Relaxed surfaces of LaPdAg2 (I4/mmm)

Miller indices refer to the conventional cell with roughly a = 4.2 Å, c = 9.3 Å. A slab's termination, or an adsorbate's site, needn't be the most stable one. Unless it was free, the lattice is the bulk crystal's, which may come from another functional.

A (001) slab (6 Ag, 3 La and 3 Pd atoms), relaxed in r2SCAN with the first 4 atoms held:
12
Lattice="4.167 0 0 0 4.167 0 0 0 27.6544" pbc="T T F"
Pd 0 0 12.626
La 2.084 2.084 12.626
Ag 2.084 0 15.029
Ag 0 2.084 15.029
La 0 0 7.649
Pd 2.084 2.084 8.172
Ag 2.084 0 10.209
Ag 0 2.084 10.209
Pd 2.084 2.084 17.188
La 0 0 17.528
Ag 2.084 0 19.951
Ag 0 2.084 19.951

A (112) slab (12 Ag, 6 La and 6 Pd atoms), relaxed in r2SCAN:
24
Lattice="5.6372 0 0 0 5.8931 0 0 0 28.1999" pbc="T T F"
La 1.63 2.947 7.643
Ag 4.453 1.427 7.817
Ag 4.453 4.466 7.817
Pd 1.824 0 7.985
La 0.04 0 10.276
Ag 2.829 1.511 10.32
Pd 0.074 2.947 10.277
Ag 2.829 4.382 10.32
Ag 1.29 1.464 12.844
La 4.115 2.947 12.833
Ag 1.29 4.429 12.844
Pd 4.106 0 12.852
Pd 2.548 2.947 15.348
La 2.539 0 15.367
Ag 5.364 1.483 15.356
Ag 5.364 4.41 15.356
Pd 0.943 0 17.923
Ag 3.825 1.435 17.88
La 0.976 2.947 17.923
Ag 3.825 4.458 17.88
Pd 4.83 2.947 20.215
Ag 2.201 1.52 20.382
Ag 2.201 4.373 20.382
La 5.024 0 20.557

A (105) slab (28 Ag, 14 La and 14 Pd atoms), relaxed in r2SCAN with the first 22 atoms held:
56
Lattice="8.3341 0 0 -2.0835 11.4727 0 0 0 27.8587" pbc="T T F"
La 0 0.242 11.747
La 4.167 0.242 11.747
Ag 2.084 5.033 12.184
Ag 6.251 5.033 12.184
Pd 0 9.823 12.62
Pd 4.167 9.823 12.62
Ag 0 3.141 13.057
Ag 4.167 3.141 13.057
La 2.084 7.931 13.493
La 6.251 7.931 13.493
Ag 2.084 1.249 13.929
Ag 6.251 1.249 13.929
Pd 0 6.039 14.366
Pd 4.167 6.039 14.366
Ag 2.084 10.83 14.802
Ag 6.251 10.83 14.802
La 2.084 4.147 15.239
La 6.251 4.147 15.239
Ag 0 8.938 15.675
Ag 4.167 8.938 15.675
Pd 0 2.255 16.111
Pd 4.167 2.255 16.111
La -0.04 7.492 8.195
La 4.203 7.462 8.216
Ag 6.254 10.275 8.162
Ag 1.453 1.151 8.889
Ag 6.894 1.157 8.877
Pd 2.102 5.93 9.372
Pd 6.236 5.945 9.421
La 4.162 3.808 9.736
La 0.008 3.948 9.787
Ag 0.156 10.187 9.769
Ag 4.008 10.199 9.755
Ag 2.093 8.494 10.479
Ag 6.237 8.614 10.499
Pd 2.118 2.338 11.238
Pd 6.217 2.338 11.226
Ag 4.175 6.733 11.345
Ag -0.012 6.795 11.349
Ag 2.079 7.13 16.478
Ag 6.251 7.099 16.498
La 6.244 0.419 17.02
La 2.09 0.375 17.303
Ag 0.04 5.264 17.322
Ag 4.129 5.283 17.34
Pd 2.045 9.758 17.622
Pd 6.283 9.755 17.621
Ag 2.087 3.494 18.24
Ag 4.856 2.88 18.724
Ag 7.639 2.883 18.72
La -0.037 8.059 18.919
La 4.188 8.138 18.892
Pd 6.263 5.898 18.997
Pd 2.08 6.2 19.096
Ag 4.772 0.079 19.615
Ag 7.736 0.091 19.608

A (001) slab (24 Ag, 12 La and 12 Pd atoms), relaxed in r2SCAN:
48
Lattice="8.3341 0 0 0 8.3341 0 0 0 30.0573" pbc="T T F"
Ag 4.023 3.875 6.852
Ag 6.133 2.614 8.034
Ag 5.812 5.667 7.998
Ag 2.76 5.985 8.035
La 0.124 8.314 9.938
La 4.296 0.006 9.972
La 0.152 4.153 9.969
La 4.223 4.076 10.108
Pd 6.416 6.266 10.549
Pd 2.166 2.022 10.563
Pd 6.421 2.004 10.614
Pd 2.146 6.277 10.614
Ag 0.129 2.043 12.596
Ag 4.278 2.013 12.626
Ag 2.153 4.135 12.623
Ag 6.403 4.144 12.576
Ag 0.113 6.244 12.591
Ag 4.29 6.254 12.572
Ag 2.187 8.319 12.601
Ag 6.389 8.301 12.585
La 2.197 2.066 15.036
La 6.383 2.06 15.013
Pd 4.29 4.138 14.967
La 2.216 6.23 15.015
La 6.364 6.224 14.99
Pd 0.124 8.307 15.039
Pd 4.291 8.318 14.987
Pd 0.123 4.152 15.06
Ag 4.279 2.046 17.436
Ag 6.32 4.156 17.403
Ag 4.297 6.249 17.431
Ag 0.111 6.278 17.4
Ag 2.222 8.325 17.442
Ag 6.354 8.305 17.426
Ag 0.123 2.036 17.454
Ag 2.237 4.146 17.45
Pd 6.313 2.014 19.412
Pd 2.254 6.287 19.412
Pd 2.249 2.024 19.48
Pd 6.333 6.269 19.468
La 0.056 4.215 19.916
La 4.319 4.138 20.057
La 0.129 8.285 20.055
La 4.291 8.311 20.089
Ag 6.926 2.307 21.991
Ag 1.643 2.627 22.03
Ag 1.964 5.676 21.992
Ag 8.185 4.419 23.171
